Relaxed structures from a DFT study of CH2CCH adsorbed on Si-terminated CoSi2(111)

They can include metastable forms and reference structures, such as a clean host or a free molecule. Learned potentials proposed many of the starting structures, and made any amorphous part.

A slab (C3Co36H3Si72), relaxed in rev-vdW-DF2 with the first 54 atoms held:
114
Lattice="11.3475 0 0 -5.6737 9.8272 0 0 0 27.5" pbc="T T F"
Si 0 2.184 6
Si 3.783 2.184 6
Si 7.565 2.184 6
Si -1.891 5.46 6
Si 1.891 5.46 6
Si 5.674 5.46 6
Si -3.782 8.735 6
Si 0 8.735 6
Si 3.783 8.735 6
Co 1.891 1.092 6.772
Co 5.674 1.092 6.772
Co 9.456 1.092 6.772
Co 0 4.368 6.772
Co 3.783 4.368 6.772
Co 7.565 4.368 6.772
Co -1.891 7.643 6.772
Co 1.891 7.643 6.772
Co 5.674 7.643 6.772
Si 0 0 7.544
Si 3.783 0 7.544
Si 7.565 0 7.544
Si -1.891 3.276 7.544
Si 1.891 3.276 7.544
Si 5.674 3.276 7.544
Si -3.783 6.552 7.544
Si 0 6.552 7.544
Si 3.783 6.552 7.544
Si 1.891 1.092 9.088
Si 5.674 1.092 9.088
Si 9.456 1.092 9.088
Si 0 4.368 9.088
Si 3.783 4.368 9.088
Si 7.565 4.368 9.088
Si -1.891 7.643 9.088
Si 1.891 7.643 9.088
Si 5.674 7.643 9.088
Co 0 0 9.861
Co 3.783 0 9.861
Co 7.565 0 9.861
Co -1.891 3.276 9.861
Co 1.891 3.276 9.861
Co 5.674 3.276 9.861
Co -3.783 6.552 9.861
Co 0 6.552 9.861
Co 3.783 6.552 9.861
Si 0 2.184 10.633
Si 3.783 2.184 10.633
Si 7.565 2.184 10.633
Si -1.891 5.46 10.633
Si 1.891 5.46 10.633
Si 5.674 5.46 10.633
Si -3.782 8.735 10.633
Si 0 8.735 10.633
Si 3.783 8.735 10.633
Si -1.869 3.262 12.186
Si 1.924 3.257 12.192
Si 5.701 3.264 12.19
Si -3.744 6.532 12.181
Si 0.046 6.548 12.193
Si 3.815 6.528 12.187
Si -5.65 9.803 12.189
Si -1.866 9.811 12.193
Si 1.892 9.819 12.197
Co 0.022 2.162 12.941
Co 1.933 5.444 12.939
Co 5.703 5.448 12.938
Co -1.836 5.459 12.918
Co 3.784 8.715 12.917
Co 3.812 2.171 12.95
Co 7.578 2.176 12.96
Co -3.757 8.717 12.952
Co 0.004 8.726 12.969
Si 1.919 1.077 13.702
Si 5.694 1.087 13.742
Si 9.464 1.075 13.673
Si 0.035 4.349 13.686
Si 3.823 4.357 13.723
Si 7.603 4.378 13.697
Si -1.886 7.623 13.749
Si 1.895 7.629 13.712
Si 5.682 7.63 13.667
Si 0.05 2.135 15.244
Si -1.79 5.428 15.212
Si 3.743 8.722 15.221
Si 3.787 2.161 15.258
Si 7.571 2.233 15.282
Si 1.936 5.418 15.256
Si 5.734 5.453 15.255
Si -3.785 8.713 15.274
Si -0.04 8.723 15.296
Co 5.626 7.662 15.935
Co 1.921 1.064 16.013
Co 9.446 1.062 15.956
Co 0.049 4.308 15.986
Co 3.867 4.333 16.032
Co 7.688 4.485 15.994
Co 1.86 7.618 16.015
Co 5.688 1.126 16.064
Co -1.954 7.557 16.096
Si 3.76 6.541 16.639
Si 5.656 9.812 16.637
Si -1.814 3.163 16.715
Si 1.94 3.271 16.685
Si 0 6.503 16.688
Si -1.878 9.78 16.709
Si 1.891 9.804 16.657
Si 5.765 3.315 16.878
Si 7.391 6.654 16.923
C 8.456 4.068 17.909
C 7.058 4.302 17.937
H -2.301 4.836 18.44
C 6.726 5.663 18.515
H 5.657 5.878 18.636
H 7.254 5.868 19.457

A slab (C3Co36H3Si72), relaxed in rev-vdW-DF2 with the first 54 atoms held:
114
Lattice="11.3475 0 0 -5.6737 9.8272 0 0 0 27.5" pbc="T T F"
Si 0 2.184 6
Si 3.783 2.184 6
Si 7.565 2.184 6
Si -1.891 5.46 6
Si 1.891 5.46 6
Si 5.674 5.46 6
Si -3.782 8.735 6
Si 0 8.735 6
Si 3.783 8.735 6
Co 1.891 1.092 6.772
Co 5.674 1.092 6.772
Co 9.456 1.092 6.772
Co 0 4.368 6.772
Co 3.783 4.368 6.772
Co 7.565 4.368 6.772
Co -1.891 7.643 6.772
Co 1.891 7.643 6.772
Co 5.674 7.643 6.772
Si 0 0 7.544
Si 3.783 0 7.544
Si 7.565 0 7.544
Si -1.891 3.276 7.544
Si 1.891 3.276 7.544
Si 5.674 3.276 7.544
Si -3.783 6.552 7.544
Si 0 6.552 7.544
Si 3.783 6.552 7.544
Si 1.891 1.092 9.088
Si 5.674 1.092 9.088
Si 9.456 1.092 9.088
Si 0 4.368 9.088
Si 3.783 4.368 9.088
Si 7.565 4.368 9.088
Si -1.891 7.643 9.088
Si 1.891 7.643 9.088
Si 5.674 7.643 9.088
Co 0 0 9.861
Co 3.783 0 9.861
Co 7.565 0 9.861
Co -1.891 3.276 9.861
Co 1.891 3.276 9.861
Co 5.674 3.276 9.861
Co -3.783 6.552 9.861
Co 0 6.552 9.861
Co 3.783 6.552 9.861
Si 0 2.184 10.633
Si 3.783 2.184 10.633
Si 7.565 2.184 10.633
Si -1.891 5.46 10.633
Si 1.891 5.46 10.633
Si 5.674 5.46 10.633
Si -3.782 8.735 10.633
Si 0 8.735 10.633
Si 3.783 8.735 10.633
Si -1.861 3.248 12.19
Si 1.919 3.253 12.179
Si 5.695 3.251 12.195
Si -3.757 6.537 12.19
Si 0.026 6.533 12.19
Si 3.809 6.534 12.189
Si -5.639 9.811 12.194
Si -1.867 9.814 12.181
Si 1.92 9.807 12.188
Co 0.027 2.168 12.949
Co 7.591 2.161 12.937
Co -1.873 5.436 12.922
Co 5.697 5.446 12.939
Co -3.753 8.716 12.942
Co 0.026 8.722 12.944
Co 3.807 8.72 12.941
Co 3.802 2.165 12.966
Co 1.916 5.443 12.952
Si 1.908 1.072 13.721
Si 5.687 1.079 13.704
Si 9.479 1.08 13.712
Si 7.581 4.349 13.698
Si 0.019 4.353 13.687
Si 3.801 4.354 13.686
Si -1.869 7.629 13.685
Si 1.913 7.633 13.699
Si 5.698 7.635 13.711
Si 7.578 2.164 15.248
Si -1.885 5.439 15.224
Si 5.7 5.455 15.248
Si 3.8 8.72 15.25
Si 3.757 2.147 15.29
Si 0.034 2.166 15.275
Si 1.901 5.459 15.268
Si -3.745 8.737 15.268
Si 0.024 8.711 15.257
Co 5.672 1.074 16.001
Co 9.469 1.085 16.022
Co -0.008 4.357 15.976
Co 3.801 4.36 15.968
Co 7.58 4.352 16.002
Co -1.874 7.61 15.971
Co 1.913 7.638 16.008
Co 5.705 7.634 16.02
Co 1.878 1.053 16.081
Si 5.694 3.263 16.627
Si 1.869 3.35 16.735
Si 9.45 3.271 16.67
Si -3.762 6.525 16.665
Si 0.002 6.537 16.651
Si 3.805 6.552 16.66
Si 1.896 9.826 16.679
Si 5.637 9.796 16.665
Si -1.825 9.758 16.776
C 2.361 1.359 17.984
C 2.27 2.652 18.393
C 3.117 0.231 18.562
H -3.161 9.156 18.751
H 3.785 0.462 19.405
H 2.555 3.065 19.366

A slab (C3Co36H3Si72), relaxed in rev-vdW-DF2 with the first 54 atoms held:
114
Lattice="11.3475 0 0 -5.6737 9.8272 0 0 0 27.5" pbc="T T F"
Si 0 2.184 6
Si 3.783 2.184 6
Si 7.565 2.184 6
Si -1.891 5.46 6
Si 1.891 5.46 6
Si 5.674 5.46 6
Si -3.782 8.735 6
Si 0 8.735 6
Si 3.783 8.735 6
Co 1.891 1.092 6.772
Co 5.674 1.092 6.772
Co 9.456 1.092 6.772
Co 0 4.368 6.772
Co 3.783 4.368 6.772
Co 7.565 4.368 6.772
Co -1.891 7.643 6.772
Co 1.891 7.643 6.772
Co 5.674 7.643 6.772
Si 0 0 7.544
Si 3.783 0 7.544
Si 7.565 0 7.544
Si -1.891 3.276 7.544
Si 1.891 3.276 7.544
Si 5.674 3.276 7.544
Si -3.783 6.552 7.544
Si 0 6.552 7.544
Si 3.783 6.552 7.544
Si 1.891 1.092 9.088
Si 5.674 1.092 9.088
Si 9.456 1.092 9.088
Si 0 4.368 9.088
Si 3.783 4.368 9.088
Si 7.565 4.368 9.088
Si -1.891 7.643 9.088
Si 1.891 7.643 9.088
Si 5.674 7.643 9.088
Co 0 0 9.861
Co 3.783 0 9.861
Co 7.565 0 9.861
Co -1.891 3.276 9.861
Co 1.891 3.276 9.861
Co 5.674 3.276 9.861
Co -3.783 6.552 9.861
Co 0 6.552 9.861
Co 3.783 6.552 9.861
Si 0 2.184 10.633
Si 3.783 2.184 10.633
Si 7.565 2.184 10.633
Si -1.891 5.46 10.633
Si 1.891 5.46 10.633
Si 5.674 5.46 10.633
Si -3.782 8.735 10.633
Si 0 8.735 10.633
Si 3.783 8.735 10.633
Si -1.856 3.25 12.183
Si 1.924 3.256 12.181
Si 5.715 3.265 12.195
Si -3.756 6.523 12.189
Si 0.029 6.523 12.195
Si 3.794 6.552 12.2
Si -5.644 9.808 12.189
Si -1.859 9.808 12.185
Si 1.925 9.819 12.195
Co 0.029 2.161 12.934
Co 3.824 2.171 12.928
Co -1.871 5.426 12.938
Co 5.685 5.456 12.929
Co -3.753 8.705 12.92
Co 0.03 8.717 12.93
Co 7.608 2.173 12.955
Co 1.912 5.433 12.962
Co 3.808 8.747 12.968
Si 1.929 1.072 13.674
Si 5.706 1.078 13.706
Si 0.015 4.348 13.726
Si 3.799 4.352 13.718
Si 7.569 4.363 13.713
Si -1.866 7.625 13.695
Si 1.913 7.628 13.715
Si 5.693 7.638 13.717
Si 9.483 1.096 13.777
Si 0.071 2.162 15.205
Si 3.836 2.159 15.238
Si -1.892 5.467 15.234
Si 5.652 5.467 15.238
Si -3.751 8.715 15.223
Si 0.027 8.722 15.246
Si 7.588 2.179 15.258
Si 1.855 5.393 15.305
Si 3.802 8.788 15.295
Co 1.946 1.077 15.961
Co 5.721 1.077 16.014
Co 3.776 4.353 16.023
Co 7.524 4.397 16.022
Co -1.874 7.629 16.003
Co 1.919 7.62 16.009
Co 5.676 7.653 16.026
Co -0.072 4.283 16.083
Co 9.53 1.164 16.17
Si 0.008 6.56 16.65
Si 5.657 3.269 16.675
Si 3.794 6.537 16.692
Si -3.787 6.576 16.678
Si -5.575 9.82 16.682
Si -1.861 9.816 16.686
Si 1.906 9.8 16.694
Si 1.959 3.203 16.827
Si 9.288 3.386 16.771
C -0.18 3.245 17.761
C -1.112 2.175 17.888
C 1.007 3.455 18.579
H 1.245 4.495 18.845
H 10.083 1.691 18.859
H 1.194 2.74 19.393

A slab (C3Co36H3Si72), relaxed in rev-vdW-DF2 with the first 54 atoms held:
114
Lattice="11.3475 0 0 -5.6737 9.8272 0 0 0 27.5" pbc="T T F"
Si 0 2.184 6
Si 3.783 2.184 6
Si 7.565 2.184 6
Si -1.891 5.46 6
Si 1.891 5.46 6
Si 5.674 5.46 6
Si -3.782 8.735 6
Si 0 8.735 6
Si 3.783 8.735 6
Co 1.891 1.092 6.772
Co 5.674 1.092 6.772
Co 9.456 1.092 6.772
Co 0 4.368 6.772
Co 3.783 4.368 6.772
Co 7.565 4.368 6.772
Co -1.891 7.643 6.772
Co 1.891 7.643 6.772
Co 5.674 7.643 6.772
Si 0 0 7.544
Si 3.783 0 7.544
Si 7.565 0 7.544
Si -1.891 3.276 7.544
Si 1.891 3.276 7.544
Si 5.674 3.276 7.544
Si -3.783 6.552 7.544
Si 0 6.552 7.544
Si 3.783 6.552 7.544
Si 1.891 1.092 9.088
Si 5.674 1.092 9.088
Si 9.456 1.092 9.088
Si 0 4.368 9.088
Si 3.783 4.368 9.088
Si 7.565 4.368 9.088
Si -1.891 7.643 9.088
Si 1.891 7.643 9.088
Si 5.674 7.643 9.088
Co 0 0 9.861
Co 3.783 0 9.861
Co 7.565 0 9.861
Co -1.891 3.276 9.861
Co 1.891 3.276 9.861
Co 5.674 3.276 9.861
Co -3.783 6.552 9.861
Co 0 6.552 9.861
Co 3.783 6.552 9.861
Si 0 2.184 10.633
Si 3.783 2.184 10.633
Si 7.565 2.184 10.633
Si -1.891 5.46 10.633
Si 1.891 5.46 10.633
Si 5.674 5.46 10.633
Si -3.782 8.735 10.633
Si 0 8.735 10.633
Si 3.783 8.735 10.633
Si -1.86 3.257 12.189
Si 1.925 3.265 12.194
Si 5.7 3.26 12.193
Si -3.753 6.532 12.194
Si 0.028 6.538 12.179
Si 3.81 6.539 12.179
Si -5.634 9.805 12.191
Si -1.869 9.81 12.193
Si 1.92 9.804 12.193
Co 0.031 2.164 12.932
Co 3.809 2.168 12.942
Co 7.589 2.167 12.941
Co 1.919 5.449 12.95
Co 5.694 5.447 12.945
Co -3.753 8.712 12.947
Co 0.011 8.724 12.936
Co 3.824 8.724 12.935
Co -1.865 5.442 12.951
Si 1.914 1.072 13.715
Si 5.691 1.075 13.718
Si 9.482 1.081 13.705
Si 0.029 4.355 13.689
Si 3.798 4.358 13.704
Si 7.582 4.356 13.704
Si -1.864 7.625 13.722
Si 1.911 7.642 13.683
Si 5.695 7.625 13.723
Si 0.035 2.162 15.246
Si 7.586 2.184 15.247
Si 3.838 8.729 15.241
Si 3.799 2.178 15.257
Si -1.88 5.435 15.268
Si 5.709 5.434 15.254
Si 1.908 5.515 15.267
Si -3.763 8.69 15.266
Si 0.024 8.718 15.261
Co 1.917 1.054 16.019
Co 5.678 1.085 16.029
Co 9.495 1.088 16.013
Co 0.027 4.349 15.971
Co 7.581 4.349 16.014
Co 3.786 4.38 16
Co -1.84 7.607 16.033
Co 5.66 7.601 16.041
Co 1.933 7.767 15.986
Si 1.904 3.248 16.645
Si 7.589 0.085 16.661
Si -1.861 3.269 16.676
Si 5.666 3.27 16.68
Si -3.764 6.55 16.693
Si -5.651 9.808 16.687
Si -1.882 9.808 16.697
Si 0.043 6.503 16.777
Si 3.759 6.51 16.828
C 2.443 7.307 17.926
C 1.114 6.834 18.336
H 2.9 8.038 18.616
C 0.601 6.922 19.584
H -0.439 6.666 19.793
H 1.214 7.252 20.429

A slab (C3Co36H3Si72), relaxed in rev-vdW-DF2 with the first 54 atoms held:
114
Lattice="11.3475 0 0 -5.6737 9.8272 0 0 0 27.5" pbc="T T F"
Si 0 2.184 6
Si 3.783 2.184 6
Si 7.565 2.184 6
Si -1.891 5.46 6
Si 1.891 5.46 6
Si 5.674 5.46 6
Si -3.782 8.735 6
Si 0 8.735 6
Si 3.783 8.735 6
Co 1.891 1.092 6.772
Co 5.674 1.092 6.772
Co 9.456 1.092 6.772
Co 0 4.368 6.772
Co 3.783 4.368 6.772
Co 7.565 4.368 6.772
Co -1.891 7.643 6.772
Co 1.891 7.643 6.772
Co 5.674 7.643 6.772
Si 0 0 7.544
Si 3.783 0 7.544
Si 7.565 0 7.544
Si -1.891 3.276 7.544
Si 1.891 3.276 7.544
Si 5.674 3.276 7.544
Si -3.783 6.552 7.544
Si 0 6.552 7.544
Si 3.783 6.552 7.544
Si 1.891 1.092 9.088
Si 5.674 1.092 9.088
Si 9.456 1.092 9.088
Si 0 4.368 9.088
Si 3.783 4.368 9.088
Si 7.565 4.368 9.088
Si -1.891 7.643 9.088
Si 1.891 7.643 9.088
Si 5.674 7.643 9.088
Co 0 0 9.861
Co 3.783 0 9.861
Co 7.565 0 9.861
Co -1.891 3.276 9.861
Co 1.891 3.276 9.861
Co 5.674 3.276 9.861
Co -3.783 6.552 9.861
Co 0 6.552 9.861
Co 3.783 6.552 9.861
Si 0 2.184 10.633
Si 3.783 2.184 10.633
Si 7.565 2.184 10.633
Si -1.891 5.46 10.633
Si 1.891 5.46 10.633
Si 5.674 5.46 10.633
Si -3.782 8.735 10.633
Si 0 8.735 10.633
Si 3.783 8.735 10.633
Si 7.589 0.01 12.196
Si -1.876 3.268 12.183
Si 1.914 3.266 12.185
Si 5.703 3.27 12.184
Si -3.758 6.537 12.192
Si 0.004 6.525 12.194
Si 3.816 6.535 12.192
Si -5.655 9.814 12.186
Si -1.864 9.808 12.184
Co 0.015 2.174 12.928
Co 3.808 2.17 12.93
Co 1.912 5.452 12.921
Co -3.762 8.728 12.929
Co 0.025 8.714 12.931
Co 3.803 8.722 12.931
Co 7.584 2.205 12.993
Co -1.894 5.438 12.973
Co 5.71 5.447 12.952
Si 1.904 1.081 13.689
Si 5.688 1.077 13.685
Si 9.472 1.083 13.693
Si 0.013 4.356 13.693
Si 3.802 4.356 13.688
Si -1.877 7.633 13.71
Si 1.912 7.63 13.705
Si 5.69 7.633 13.714
Si 7.576 4.374 13.81
Si 0.04 2.156 15.225
Si 3.758 2.15 15.226
Si 1.909 5.44 15.229
Si -3.77 8.737 15.228
Si 0.021 8.72 15.243
Si 3.795 8.725 15.242
Si 7.563 2.214 15.309
Si -1.883 5.431 15.298
Si 5.688 5.44 15.261
Co 1.894 1.069 16.005
Co 5.678 1.076 15.975
Co 9.459 1.091 15.983
Co 0.018 4.345 15.978
Co 3.797 4.339 15.978
Co -1.861 7.633 16.015
Co 1.911 7.62 16.013
Co 5.669 7.628 16.023
Co 7.581 4.449 16.262
Si 1.9 9.806 16.645
Si 5.588 3.192 16.727
Si 1.906 3.266 16.668
Si 0.028 6.537 16.668
Si 3.782 6.519 16.683
Si -3.768 6.705 16.69
Si -1.883 9.816 16.67
Si 5.667 9.816 16.675
Si -1.784 3.2 16.774
C 8.027 3.957 18.048
C 6.659 3.869 18.103
C -2.115 3.761 18.745
H -1.377 4.568 18.753
H 6.151 4.469 18.876
H 9.249 3.094 19.612
